Relaxed structures from a DFT study of a vacancy of O next to a vacancy of O in ZnO (P63mc)

They can include metastable forms and reference structures, such as a clean host or a free molecule. Learned potentials proposed many of the starting structures, and made any amorphous part.

A periodic cell (O68Zn70), relaxed in HSE06:
138
Lattice="0 11.2078 -5.2115 8.0885 -8.4059 -5.2115 -8.0885 -8.4059 -5.2115" pbc="T T T"
O 0.025 -9.265 -13.65
O 0.06 -3.803 -13.699
Zn 0.175 -7.361 -13.082
Zn 1.62 -4.918 -13.107
Zn 0.022 -1.929 -13.059
Zn 3.214 -1.928 -13.058
Zn -1.591 -4.67 -13.049
Zn -3.232 -1.867 -13.029
O -1.604 -10.295 -11.052
O 1.617 -10.289 -11.052
O 0.013 -7.463 -11.084
O 3.223 -7.463 -11.085
O -1.622 -4.66 -11.063
O 1.618 -4.691 -11.106
O -0.002 -1.876 -11.072
O 3.238 -1.875 -11.071
O -1.634 0.937 -11.053
O 1.618 0.94 -11.055
O 4.87 0.938 -11.053
O 0.024 -13.149 -11.043
O -3.235 -7.477 -11.043
O -3.258 -1.845 -11.045
O -4.914 0.996 -11.028
Zn 0.168 -15.055 -10.483
Zn -1.59 -12.175 -10.432
Zn 1.617 -12.156 -10.428
Zn 0.003 -9.329 -10.442
Zn -1.609 -6.535 -10.445
Zn 1.619 -6.537 -10.408
Zn -3.239 -3.723 -10.427
Zn 0.015 -3.746 -10.448
Zn 3.221 -3.746 -10.448
Zn -4.873 -0.893 -10.42
Zn -1.614 -0.938 -10.431
Zn 1.617 -0.938 -10.443
Zn 4.85 -0.938 -10.431
Zn -3.246 1.873 -10.417
Zn -0.008 1.867 -10.425
Zn 3.243 1.867 -10.426
Zn 6.483 1.873 -10.417
Zn -6.471 2.064 -10.432
O -0.001 -9.336 -8.455
O 3.236 -9.336 -8.455
O -1.627 -6.533 -8.455
O 4.862 -6.533 -8.456
O 0.002 -3.735 -8.46
O 3.234 -3.735 -8.46
O 1.618 -0.935 -8.459
O -4.911 4.605 -8.486
O -1.598 -12.168 -8.448
O 1.617 -12.149 -8.45
O -3.231 -9.349 -8.441
O -4.885 -6.555 -8.417
O 1.618 -6.537 -8.435
O -6.471 -3.719 -8.441
O -3.253 -3.716 -8.442
O 6.488 -3.717 -8.442
O -4.878 -0.859 -8.439
O -1.624 -0.933 -8.448
O 4.86 -0.933 -8.448
O -3.295 1.854 -8.436
O -0.019 1.861 -8.444
O 3.254 1.861 -8.444
O 6.531 1.854 -8.435
O -1.631 4.667 -8.445
O 1.618 4.664 -8.441
O 4.867 4.666 -8.445
Zn -5.031 1.047 -7.873
Zn -4.86 -10.26 -7.808
Zn -1.608 -10.293 -7.828
Zn 1.618 -10.279 -7.83
Zn 4.844 -10.292 -7.828
Zn -3.24 -7.475 -7.821
Zn -0.01 -7.47 -7.816
Zn 3.245 -7.47 -7.817
Zn -4.86 -4.673 -7.816
Zn -1.625 -4.657 -7.831
Zn 1.618 -4.663 -7.813
Zn 4.86 -4.657 -7.831
Zn -0.001 -1.864 -7.821
Zn 3.236 -1.864 -7.821
Zn -6.47 -1.848 -7.821
Zn -3.265 -1.833 -7.825
Zn 6.5 -1.833 -7.825
Zn -1.654 0.936 -7.815
Zn 1.618 0.935 -7.829
Zn 4.889 0.936 -7.816
Zn -3.261 3.735 -7.837
Zn -0.008 3.73 -7.816
Zn 3.244 3.73 -7.816
Zn -1.621 6.539 -7.817
Zn 1.618 6.536 -7.819
O -3.231 3.746 -5.851
O -3.293 -7.465 -5.836
O -0.018 -7.467 -5.835
O 3.253 -7.467 -5.835
O 6.528 -7.465 -5.836
O -4.877 -4.742 -5.831
O -1.624 -4.671 -5.846
O 1.617 -4.67 -5.832
O 4.859 -4.67 -5.847
O -3.248 -1.889 -5.841
O 0.005 -1.865 -5.835
O 3.231 -1.865 -5.835
O -1.618 0.929 -5.831
O 1.618 0.934 -5.85
O 0.001 3.73 -5.831
O 3.236 3.73 -5.831
O 1.618 6.547 -5.837
O -1.595 6.561 -5.833
O 0.062 9.401 -5.816
Zn -5.02 -6.646 -5.269
Zn -1.655 -6.538 -5.217
Zn 1.618 -6.545 -5.214
Zn 4.891 -6.538 -5.217
Zn -3.263 -3.769 -5.22
Zn -0.006 -3.736 -5.21
Zn 3.242 -3.736 -5.211
Zn -4.856 -0.923 -5.231
Zn -1.628 -0.947 -5.215
Zn 1.618 -0.919 -5.192
Zn 4.864 -0.947 -5.215
Zn -3.245 1.87 -5.235
Zn 0.008 1.857 -5.197
Zn 3.228 1.857 -5.197
Zn -1.614 4.682 -5.216
Zn 1.618 4.675 -5.214
Zn 0.02 7.512 -5.208
O -3.255 -3.761 -3.237
O -0.001 -3.724 -3.224
O 3.236 -3.724 -3.225
O -1.622 -0.943 -3.23
O 1.618 -0.888 -3.201
O 0.031 1.851 -3.207
Zn 0.007 -1.854 -2.597
Zn -1.614 0.931 -2.61
Zn 0.006 3.733 -2.604
Zn 1.616 0.943 -2.44

A periodic cell (O68Zn70, charge +2), relaxed in HSE06:
138
Lattice="0 11.2078 -5.2115 8.0885 -8.4059 -5.2115 -8.0885 -8.4059 -5.2115" pbc="T T T"
O 0.012 -9.367 -13.659
O 0.009 -3.741 -13.705
Zn 0.014 -7.485 -13.033
Zn -1.597 -4.668 -13.026
Zn 1.608 -4.676 -13.021
Zn -3.236 -1.873 -13.009
Zn 0.007 -1.882 -13.033
Zn 3.235 -1.879 -13.013
O -1.616 -10.283 -11.055
O 1.613 -10.296 -11.062
O -0.006 -7.488 -11.056
O 3.222 -7.478 -11.057
O -1.612 -4.672 -11.05
O 1.615 -4.673 -11.052
O 0.005 -1.875 -11.059
O -4.854 0.942 -11.064
O 4.869 0.948 -11.073
O -0.002 -13.073 -11.045
O -3.274 -7.452 -10.984
O -3.242 -1.888 -11.036
O 3.243 -1.866 -11.042
O -1.608 0.933 -11.012
O 1.619 0.94 -11.023
Zn 0.036 -14.96 -10.464
Zn -1.643 -12.132 -10.374
Zn 1.656 -12.144 -10.395
Zn 0.005 -9.348 -10.414
Zn -1.607 -6.536 -10.434
Zn 1.601 -6.54 -10.43
Zn -3.233 -3.756 -10.42
Zn 0.002 -3.737 -10.418
Zn 3.226 -3.735 -10.421
Zn -1.616 -0.958 -10.432
Zn -4.848 -0.926 -10.432
Zn 1.617 -0.942 -10.429
Zn 4.848 -0.917 -10.418
Zn 6.48 1.835 -10.376
Zn -6.466 1.888 -10.447
Zn -3.239 1.872 -10.437
Zn 0.007 1.861 -10.372
Zn 3.251 1.875 -10.435
O 4.839 -6.527 -8.46
O -6.438 -3.772 -8.452
O 6.45 -3.724 -8.456
O -4.835 -0.929 -8.454
O -6.477 1.874 -8.472
O -3.251 1.882 -8.457
O 3.254 1.881 -8.455
O -1.628 4.694 -8.452
O -1.618 -12.138 -8.416
O 1.625 -12.141 -8.436
O -3.227 -9.322 -8.431
O 0.003 -9.342 -8.435
O 3.241 -9.337 -8.444
O -1.619 -6.537 -8.446
O 1.588 -6.529 -8.448
O -3.292 -3.817 -8.436
O -0.01 -3.735 -8.443
O 3.234 -3.74 -8.441
O -1.638 -0.98 -8.446
O 1.616 -0.945 -8.444
O 4.833 -0.902 -8.435
O 6.471 1.857 -8.415
O -4.862 4.663 -8.441
O 1.642 4.678 -8.438
O 4.855 4.662 -8.414
O -0.002 1.861 -8.339
Zn -4.869 -4.841 -7.852
Zn -1.683 0.882 -7.884
Zn 1.684 0.907 -7.86
Zn -0.001 3.799 -7.877
Zn -4.837 -10.295 -7.824
Zn -1.602 -10.273 -7.783
Zn 1.616 -10.274 -7.796
Zn 4.828 -10.335 -7.836
Zn -5.874 -7.468 -7.833
Zn -3.189 -7.464 -7.832
Zn -0.004 -7.482 -7.794
Zn 3.168 -7.469 -7.827
Zn -1.617 -4.664 -7.817
Zn 1.606 -4.662 -7.815
Zn 4.834 -4.662 -7.797
Zn -3.258 -1.928 -7.829
Zn 0 -1.874 -7.815
Zn 3.233 -1.875 -7.814
Zn -6.427 -1.84 -7.824
Zn 6.439 -1.806 -7.819
Zn -4.866 0.942 -7.828
Zn 4.843 0.957 -7.764
Zn -3.235 3.744 -7.818
Zn 3.241 3.724 -7.781
Zn -1.605 6.569 -7.825
Zn 1.622 6.552 -7.821
Zn 6.096 -7.692 -7.674
O -6.438 -7.452 -5.959
O -3.244 -7.462 -5.87
O 3.256 -7.464 -5.854
O -4.863 -4.699 -5.882
O -1.644 0.918 -5.85
O 0.004 -7.485 -5.807
O 6.476 -7.475 -5.831
O -1.609 -4.666 -5.842
O 1.619 -4.672 -5.836
O 4.863 -4.676 -5.83
O -3.248 -1.883 -5.848
O 0.012 -1.857 -5.831
O 3.242 -1.867 -5.831
O 1.649 0.943 -5.824
Zn -0.007 1.867 -5.752
O -3.238 3.737 -5.839
O 3.228 3.682 -5.791
O -0.008 3.761 -5.842
O 1.623 6.536 -5.838
O -1.619 6.558 -5.842
O 0.007 9.355 -5.84
Zn -4.844 -6.532 -5.178
Zn -1.617 -6.528 -5.221
Zn 1.632 -6.536 -5.213
Zn 4.839 -6.522 -5.16
Zn -3.244 -3.757 -5.242
Zn 0.005 -3.733 -5.208
Zn 3.233 -3.739 -5.217
Zn -1.628 -0.963 -5.244
Zn -4.86 -0.94 -5.218
Zn 1.627 -0.941 -5.21
Zn 4.859 -0.938 -5.206
Zn -3.262 1.874 -5.239
Zn -1.641 4.696 -5.237
Zn 1.631 4.677 -5.233
Zn 0.008 7.479 -5.222
Zn 3.224 1.862 -5.047
O -3.244 -3.762 -3.261
O -1.61 -0.951 -3.254
O 0.017 -3.693 -3.226
O 3.244 -3.733 -3.237
O 1.658 -0.83 -3.223
Zn 0.047 -1.822 -2.598
Zn -0.004 4.161 -2.468

A periodic cell (O68Zn70, charge +3, net moment 1 μB), relaxed in HSE06:
138
Lattice="0 11.2078 -5.2115 8.0885 -8.4059 -5.2115 -8.0885 -8.4059 -5.2115" pbc="T T T"
O 0.002 -9.316 -13.687
O 0.009 -3.732 -13.65
Zn -3.22 -1.87 -13.054
Zn -0.014 -7.476 -12.991
Zn -1.627 -4.684 -12.996
Zn 1.62 -4.672 -13.019
Zn 0.016 -1.843 -12.978
Zn 3.227 -1.835 -12.97
O 0.015 -13.053 -11.065
O 1.623 -10.277 -11.071
O -1.599 -10.247 -11.067
O 1.618 -4.673 -11.063
O -3.208 -1.875 -11.073
O -4.832 0.928 -11.073
O -1.619 0.94 -11.054
O -3.212 -7.471 -11.046
O 0.012 -7.47 -11.035
O 3.228 -7.475 -11.036
O -1.608 -4.674 -11.038
O 0.01 -1.871 -11.024
O 3.224 -1.872 -11.018
O 1.619 0.927 -11.012
O 4.847 0.942 -11.027
Zn -1.64 -12.083 -10.437
Zn 1.603 -12.103 -10.38
Zn 0.02 -9.336 -10.412
Zn -1.59 -6.532 -10.419
Zn 1.625 -6.529 -10.405
Zn -3.207 -3.725 -10.435
Zn 0.013 -3.739 -10.41
Zn 3.226 -3.742 -10.406
Zn -4.815 -0.987 -10.446
Zn -1.606 -0.93 -10.424
Zn 1.617 -0.935 -10.379
Zn 4.843 -0.932 -10.421
Zn -3.222 1.838 -10.393
Zn 0.002 1.857 -10.404
Zn 3.227 1.856 -10.375
Zn 6.462 1.862 -10.416
Zn -0.356 -14.725 -10.284
Zn -6.467 1.446 -10.292
O -1.594 -12.155 -8.463
O -3.23 -9.354 -8.464
O -3.245 -3.753 -8.451
O -6.478 -3.725 -8.472
O -4.856 -0.925 -8.471
O -1.623 -0.933 -8.451
O -1.647 4.672 -8.46
O 1.605 4.683 -8.454
O 4.879 4.665 -8.468
O 1.621 -12.136 -8.427
O 0.006 -9.344 -8.438
O 3.235 -9.345 -8.435
O -1.636 -6.537 -8.437
O 1.625 -6.537 -8.434
O 4.869 -6.545 -8.424
O -0.007 -3.748 -8.437
O 3.235 -3.746 -8.436
O 6.475 -3.731 -8.445
O 1.614 -0.932 -8.391
O 4.859 -0.938 -8.444
O -6.464 1.87 -8.448
O -3.246 1.874 -8.44
O -0.007 1.871 -8.413
O 3.227 1.868 -8.355
O 6.488 1.876 -8.445
O -4.855 4.678 -8.438
Zn 4.887 0.916 -7.853
Zn 3.234 3.788 -7.867
Zn -4.839 -10.297 -7.844
Zn -1.588 -10.302 -7.818
Zn 1.626 -10.262 -7.779
Zn 4.849 -10.264 -7.797
Zn -3.089 -7.583 -7.785
Zn 0.029 -7.479 -7.823
Zn 3.241 -7.48 -7.81
Zn -1.612 -4.665 -7.807
Zn 1.619 -4.671 -7.81
Zn 4.855 -4.67 -7.823
Zn -4.875 -4.484 -7.784
Zn -0.017 -1.883 -7.825
Zn 3.249 -1.883 -7.831
Zn 6.482 -1.862 -7.833
Zn -6.484 -1.83 -7.83
Zn -3.234 -1.846 -7.831
Zn -4.829 0.922 -7.776
Zn -1.631 0.927 -7.819
Zn 1.586 0.924 -7.809
Zn -3.222 3.718 -7.768
Zn -0.013 3.757 -7.836
Zn -1.626 6.546 -7.833
Zn 1.613 6.552 -7.84
O -3.248 -7.487 -5.862
O 6.479 -7.481 -5.859
O -4.869 -4.658 -5.86
O -3.251 -1.852 -5.86
O -0.013 3.771 -5.855
O -1.644 6.537 -5.859
O 1.616 6.568 -5.855
O -0.01 9.346 -5.87
O -0.001 -7.491 -5.846
O 3.22 -7.498 -5.824
O -1.649 -4.681 -5.833
O 1.612 -4.673 -5.833
O 4.878 -4.682 -5.839
O -0.028 -1.883 -5.841
O 3.258 -1.889 -5.846
O -1.641 0.934 -5.84
O -3.246 3.729 -5.818
O 3.237 3.776 -5.847
O 1.611 0.935 -5.699
Zn 3.27 1.902 -5.554
Zn 1.617 -1.034 -5.282
Zn -0.085 1.927 -5.272
Zn -1.559 -6.537 -5.207
Zn 1.611 -6.54 -5.224
Zn 4.806 -6.548 -5.236
Zn -0.009 -3.753 -5.217
Zn 3.243 -3.764 -5.225
Zn -3.204 -3.669 -5.194
Zn -4.864 -0.931 -5.193
Zn -1.632 -0.93 -5.216
Zn 4.861 -0.946 -5.24
Zn -3.256 1.865 -5.186
Zn -1.643 4.684 -5.209
Zn 1.598 4.701 -5.248
Zn -0.04 7.433 -5.24
Zn -4.507 -6.33 -5.066
O 1.652 -0.913 -3.252
O -3.255 -3.733 -3.235
O -0.007 -3.721 -3.239
O 3.246 -3.743 -3.243
O -1.617 -0.931 -3.237
Zn 1.709 0.983 -3.241
O 0.041 1.888 -3.246
Zn 0 -1.854 -2.644
Zn -1.6 0.928 -2.632
Zn -0.005 3.759 -2.622

A periodic cell (O68Zn70, charge +4), relaxed in HSE06:
138
Lattice="0 11.2078 -5.2115 8.0885 -8.4059 -5.2115 -8.0885 -8.4059 -5.2115" pbc="T T T"
O 0.005 -9.315 -13.667
O 0.003 -3.721 -13.651
Zn 1.633 -4.657 -13.07
Zn 3.23 -1.874 -13.066
Zn -0.005 -7.464 -12.994
Zn -1.624 -4.687 -12.98
Zn -3.211 -1.858 -13.038
Zn -0.012 -1.853 -12.948
O 0.001 -13.059 -11.078
O -1.596 -10.244 -11.065
O 1.624 -10.247 -11.074
O -3.204 -7.477 -11.066
O 1.636 -4.664 -11.117
O -3.198 -1.882 -11.057
O 3.229 -1.886 -11.112
O -4.815 0.929 -11.067
O -1.572 0.882 -11.065
O 3.226 -7.48 -11.035
O 0.007 -7.433 -11.041
O -1.604 -4.672 -11.024
O 0.023 -1.892 -11.015
O 1.641 0.92 -10.983
O 4.846 0.939 -10.994
Zn -1.708 -12.075 -10.443
Zn -0.012 -9.267 -10.416
Zn -1.611 -6.53 -10.4
Zn 1.633 -6.509 -10.418
Zn 0.036 -3.76 -10.409
Zn -3.19 -3.723 -10.42
Zn 3.228 -3.732 -10.423
Zn -4.806 -0.989 -10.442
Zn -1.583 -0.959 -10.393
Zn 1.64 -0.959 -10.402
Zn 4.822 -0.952 -10.433
Zn -3.16 1.755 -10.369
Zn 0.007 1.858 -10.413
Zn 6.47 1.866 -10.416
Zn -0.381 -14.73 -10.274
Zn 1.245 -11.89 -10.255
Zn -6.46 1.414 -10.291
Zn 3.233 1.862 -10.333
O -4.892 4.702 -8.707
O -1.589 -12.144 -8.478
O 4.841 -6.535 -8.452
O 3.229 -3.734 -8.459
O 6.455 -3.731 -8.459
O 4.847 -0.952 -8.457
O -4.853 -0.932 -8.466
O -6.455 1.875 -8.457
O 6.499 1.885 -8.45
O 4.887 4.676 -8.454
O 1.608 -12.127 -8.423
O -3.239 -9.312 -8.447
O 0.015 -9.349 -8.447
O 3.232 -9.347 -8.419
O -1.654 -6.545 -8.427
O 1.616 -6.537 -8.449
O -3.264 -3.777 -8.403
O -0.001 -3.753 -8.435
O -6.478 -3.738 -8.444
O 1.618 -0.954 -8.421
O -1.625 -0.947 -8.42
O -3.25 1.86 -8.421
O -0.021 1.874 -8.428
O -1.621 4.685 -8.418
O 1.61 4.688 -8.43
O 3.232 1.88 -8.294
Zn -4.883 -4.675 -8.054
Zn 4.918 0.895 -7.879
Zn -3.243 3.738 -7.865
Zn -4.828 -10.288 -7.84
Zn -1.603 -10.278 -7.822
Zn 0.014 -7.472 -7.82
Zn 3.225 -7.469 -7.807
Zn -1.595 -4.682 -7.818
Zn 1.63 -4.677 -7.817
Zn 4.835 -4.67 -7.836
Zn -3.245 -1.862 -7.828
Zn -0.005 -1.888 -7.813
Zn 3.241 -1.884 -7.806
Zn 6.473 -1.863 -7.84
Zn -6.473 -1.84 -7.845
Zn -4.833 0.915 -7.771
Zn -1.628 0.927 -7.804
Zn 1.553 0.897 -7.85
Zn -0.001 3.739 -7.808
Zn 3.243 3.821 -7.844
Zn -1.595 6.533 -7.782
Zn 1.617 6.561 -7.826
Zn 1.627 -10.232 -7.73
Zn 4.835 -10.241 -7.746
Zn -3.138 -7.536 -7.704
O -5.021 -6.445 -7.27
O 6.472 -7.48 -5.87
O 4.859 -4.691 -5.851
O -3.269 3.746 -5.899
O -0.01 9.342 -5.868
O -3.044 -7.589 -5.76
O 0.051 -7.494 -5.847
O 3.236 -7.51 -5.818
O -1.605 -4.693 -5.833
O 1.645 -4.687 -5.84
O -3.248 -1.85 -5.847
O -0.017 -1.876 -5.821
O 3.248 -1.874 -5.823
O 1.597 0.928 -5.779
O -1.634 0.962 -5.829
Zn 3.247 1.868 -5.787
O -0.013 3.758 -5.829
O 3.235 3.77 -5.782
O -1.641 6.536 -5.831
O 1.615 6.577 -5.84
Zn -4.642 -6.66 -5.347
Zn 4.805 -6.55 -5.224
Zn -1.494 -6.549 -5.155
Zn 1.639 -6.547 -5.205
Zn 0.071 -3.747 -5.22
Zn 3.246 -3.748 -5.212
Zn 1.621 -0.977 -5.236
Zn -4.856 -0.914 -5.166
Zn -1.603 -0.876 -5.217
Zn 4.858 -0.931 -5.218
Zn -3.264 1.897 -5.219
Zn -0.039 1.905 -5.241
Zn -1.665 4.663 -5.231
Zn 1.576 4.715 -5.247
Zn -0.045 7.437 -5.215
Zn -2.841 -3.504 -5.053
O -3.236 -3.726 -3.218
O -0.006 -3.722 -3.245
O 3.251 -3.736 -3.231
O -1.634 -0.942 -3.236
O 1.642 -0.895 -3.21
O 0.006 1.879 -3.226
Zn 1.609 0.954 -2.852
Zn -0.011 -1.861 -2.641
Zn -1.647 0.932 -2.646
Zn -0.034 3.759 -2.65

A periodic cell (O68Zn70, charge +2), relaxed in HSE06:
138
Lattice="0 11.2078 -5.2115 8.0885 -8.4059 -5.2115 -8.0885 -8.4059 -5.2115" pbc="T T T"
O 0.02 -9.338 -13.684
O 0.001 -3.725 -13.646
Zn -3.224 -1.865 -13.051
Zn -0.018 -7.493 -12.995
Zn -1.635 -4.69 -12.992
Zn 1.614 -4.67 -13.014
Zn 0.006 -1.822 -12.987
Zn 3.226 -1.83 -12.98
O 0.004 -13.05 -11.067
O 1.622 -10.276 -11.074
O -1.612 -10.24 -11.067
O -3.225 -7.457 -11.052
O 1.617 -4.67 -11.057
O -3.207 -1.885 -11.069
O -4.832 0.926 -11.071
O -1.619 0.935 -11.051
O 4.855 0.933 -11.054
O 0.006 -7.467 -11.037
O 3.235 -7.466 -11.037
O -1.607 -4.676 -11.034
O 0.009 -1.868 -11.03
O 3.227 -1.871 -11.026
O 1.618 0.921 -11.042
Zn -1.642 -12.074 -10.431
Zn 1.627 -12.119 -10.422
Zn 0.017 -9.339 -10.42
Zn -1.601 -6.539 -10.401
Zn 1.621 -6.531 -10.405
Zn -3.218 -3.736 -10.417
Zn 0.008 -3.735 -10.406
Zn 3.23 -3.74 -10.404
Zn -4.813 -0.987 -10.446
Zn -1.61 -0.93 -10.417
Zn 1.618 -0.931 -10.383
Zn 4.847 -0.933 -10.421
Zn -3.217 1.867 -10.421
Zn 0.007 1.853 -10.412
Zn 3.229 1.854 -10.417
Zn 6.458 1.857 -10.418
Zn -0.365 -14.721 -10.281
Zn -6.465 1.441 -10.287
O -1.608 -12.125 -8.456
O 1.621 -12.141 -8.453
O -6.435 -3.772 -8.46
O -4.856 -0.925 -8.472
O -3.238 1.873 -8.451
O -1.638 4.672 -8.472
O 1.613 4.678 -8.451
O 4.874 4.668 -8.466
O -3.248 -9.289 -8.448
O -0.002 -9.342 -8.449
O 3.235 -9.344 -8.447
O -1.694 -6.555 -8.426
O 1.601 -6.543 -8.433
O 4.884 -6.548 -8.424
O -3.291 -3.797 -8.439
O -0.015 -3.748 -8.432
O 3.236 -3.745 -8.43
O 6.488 -3.741 -8.444
O -1.638 -0.953 -8.44
O 1.615 -0.929 -8.403
O 4.86 -0.936 -8.444
O -6.466 1.87 -8.442
O 0 1.862 -8.425
O 3.236 1.869 -8.426
O 6.485 1.868 -8.446
O -4.855 4.673 -8.427
Zn -4.846 -10.261 -7.852
Zn -3.39 -7.407 -7.885
Zn -4.877 -4.839 -7.893
Zn -1.62 6.551 -7.85
Zn 1.616 -10.264 -7.809
Zn 4.855 -10.27 -7.824
Zn -1.629 -10.244 -7.819
Zn -0.032 -7.476 -7.829
Zn 3.235 -7.475 -7.828
Zn -1.633 -4.678 -7.818
Zn 1.612 -4.675 -7.807
Zn 4.861 -4.672 -7.819
Zn -6.455 -1.89 -7.84
Zn -3.259 -1.903 -7.838
Zn -0.012 -1.876 -7.815
Zn 3.244 -1.875 -7.817
Zn 6.484 -1.865 -7.834
Zn -4.82 0.918 -7.782
Zn -1.621 0.917 -7.822
Zn 1.618 0.939 -7.796
Zn 4.859 0.928 -7.835
Zn -3.211 3.716 -7.773
Zn -0.008 3.744 -7.834
Zn 3.236 3.753 -7.847
Zn 1.617 6.549 -7.837
O -3.257 -7.477 -5.887
O 6.476 -7.483 -5.858
O -4.867 -4.679 -5.894
O -3.245 -1.85 -5.861
O 3.245 3.751 -5.852
O -1.641 6.53 -5.867
O -0.008 9.34 -5.865
O 0.003 -7.493 -5.848
O 3.22 -7.49 -5.845
O -1.635 -4.676 -5.835
O 1.615 -4.672 -5.829
O 4.873 -4.676 -5.834
O -0.003 -1.868 -5.83
O 3.249 -1.873 -5.832
O -1.618 0.941 -5.838
O 1.645 0.953 -5.765
O -3.242 3.73 -5.819
O -0.004 3.752 -5.849
O 1.621 6.553 -5.85
Zn 3.289 1.909 -5.286
Zn -1.576 -6.549 -5.239
Zn 1.61 -6.544 -5.222
Zn 4.8 -6.548 -5.235
Zn -3.227 -3.686 -5.238
Zn -0.005 -3.742 -5.214
Zn 3.239 -3.747 -5.219
Zn 1.622 -0.97 -5.24
Zn -4.862 -0.931 -5.208
Zn -1.625 -0.929 -5.224
Zn 4.856 -0.924 -5.219
Zn -3.237 1.863 -5.188
Zn -0.029 1.896 -5.24
Zn -1.628 4.674 -5.212
Zn 1.615 4.68 -5.232
Zn -0.035 7.423 -5.24
Zn -4.5 -6.328 -5.056
O -3.255 -3.74 -3.26
O 0.004 -3.703 -3.232
O 3.242 -3.722 -3.235
O -1.613 -0.931 -3.243
O 1.654 -0.83 -3.22
O 0.105 1.849 -3.221
Zn 1.913 1.106 -3.135
Zn 0.028 -1.818 -2.649
Zn -1.56 0.932 -2.64
Zn 0.018 3.735 -2.635

A periodic cell (O68Zn70, charge +3, net moment 1 μB), relaxed in HSE06:
138
Lattice="0 11.2078 -5.2115 8.0885 -8.4059 -5.2115 -8.0885 -8.4059 -5.2115" pbc="T T T"
O -0.003 -9.35 -13.666
O 0.013 -3.742 -13.69
Zn 0.011 -7.477 -13.02
Zn -1.594 -4.667 -13.026
Zn 1.614 -4.675 -13.014
Zn -3.23 -1.876 -13.018
Zn 0.008 -1.888 -13.02
Zn 3.233 -1.879 -13.003
O -1.603 -10.293 -11.061
O 1.615 -10.297 -11.064
O -1.615 -4.675 -11.051
O -0.001 -1.877 -11.052
O -4.861 0.947 -11.073
O 4.865 0.951 -11.051
O 0.01 -13.075 -11.039
O -3.229 -7.483 -11.023
O 0.002 -7.491 -11.048
O 3.224 -7.487 -11.048
O 1.616 -4.676 -11.049
O -3.241 -1.871 -11.046
O 3.241 -1.87 -11.038
O -1.619 0.942 -11.025
O 1.616 0.945 -10.999
Zn 0.013 -14.948 -10.436
Zn -1.643 -12.139 -10.381
Zn 1.63 -12.124 -10.351
Zn 0.006 -9.35 -10.41
Zn -1.59 -6.533 -10.438
Zn 1.611 -6.539 -10.428
Zn -3.215 -3.732 -10.439
Zn 0.005 -3.74 -10.421
Zn 3.227 -3.739 -10.422
Zn -4.85 -0.926 -10.435
Zn -1.613 -0.947 -10.437
Zn 1.615 -0.95 -10.436
Zn 4.849 -0.927 -10.43
Zn 6.487 1.843 -10.389
Zn -6.47 1.855 -10.405
Zn -3.249 1.853 -10.411
Zn -0.006 1.87 -10.383
Zn 3.249 1.876 -10.412
O -3.232 -9.359 -8.451
O -1.616 -6.535 -8.451
O 4.839 -6.531 -8.457
O -3.253 -3.773 -8.452
O -6.466 -3.74 -8.467
O 6.454 -3.73 -8.46
O -1.622 -0.957 -8.454
O -4.837 -0.929 -8.457
O -6.473 1.869 -8.451
O 1.627 4.682 -8.453
O -1.611 -12.152 -8.426
O 1.621 -12.133 -8.406
O 0.001 -9.341 -8.43
O 3.238 -9.339 -8.433
O 1.601 -6.529 -8.448
O -0.01 -3.742 -8.447
O 3.237 -3.745 -8.445
O 1.614 -0.959 -8.449
O 4.837 -0.921 -8.448
O -3.257 1.88 -8.447
O -0.014 1.871 -8.352
O 3.251 1.879 -8.407
O 6.486 1.867 -8.43
O -4.861 4.667 -8.436
O -1.636 4.688 -8.445
O 4.87 4.665 -8.431
Zn -1.683 0.895 -7.875
Zn 1.643 0.893 -7.916
Zn -0.006 3.801 -7.876
Zn -4.83 -10.339 -7.827
Zn -1.583 -10.306 -7.79
Zn 1.617 -10.265 -7.772
Zn 4.821 -10.327 -7.813
Zn 0.025 -7.478 -7.802
Zn 3.176 -7.471 -7.817
Zn -1.606 -4.665 -7.809
Zn 1.611 -4.661 -7.823
Zn 4.834 -4.665 -7.805
Zn -3.231 -1.871 -7.825
Zn -0.003 -1.884 -7.825
Zn 3.235 -1.884 -7.829
Zn -6.452 -1.789 -7.819
Zn 6.441 -1.818 -7.824
Zn -4.864 0.939 -7.809
Zn 4.882 0.932 -7.83
Zn -3.242 3.743 -7.807
Zn 3.241 3.767 -7.84
Zn -1.609 6.558 -7.815
Zn 1.616 6.551 -7.83
Zn 6.103 -7.69 -7.685
Zn -6.02 -7.62 -7.734
Zn -3.013 -7.6 -7.748
Zn -4.86 -4.493 -7.732
O -6.444 -7.454 -5.895
O -3.249 -7.468 -5.85
O 0.011 9.357 -5.85
O -0.009 -7.479 -5.819
O 3.253 -7.469 -5.84
O 6.483 -7.472 -5.842
O -4.862 -4.676 -5.831
O -1.622 -4.671 -5.841
O 1.615 -4.673 -5.846
O 4.867 -4.677 -5.839
O -3.252 -1.884 -5.849
O -0.003 -1.869 -5.842
O 3.245 -1.875 -5.845
O -1.649 0.914 -5.845
O 1.617 0.921 -5.841
O -3.236 3.732 -5.835
O 3.231 3.735 -5.821
O -0.004 3.76 -5.844
O 1.62 6.549 -5.848
O -1.616 6.552 -5.839
Zn -0.027 1.872 -5.74
Zn 3.242 1.864 -5.477
Zn -4.836 -6.522 -5.165
Zn -1.611 -6.521 -5.2
Zn 1.624 -6.533 -5.228
Zn 4.845 -6.521 -5.179
Zn 3.234 -3.751 -5.232
Zn -3.218 -3.735 -5.196
Zn 0.003 -3.742 -5.219
Zn -1.63 -0.965 -5.239
Zn 1.621 -0.973 -5.248
Zn 4.865 -0.965 -5.228
Zn -4.861 -0.942 -5.203
Zn -3.266 1.872 -5.232
Zn -1.643 4.691 -5.237
Zn 1.617 4.697 -5.25
Zn 0.001 7.482 -5.226
O 3.245 -3.757 -3.252
O -1.614 -0.958 -3.251
O 1.65 -0.9 -3.259
O -3.243 -3.755 -3.234
O 0.007 -3.713 -3.238
Zn 0.018 -1.861 -2.604
Zn -0.015 4.154 -2.458
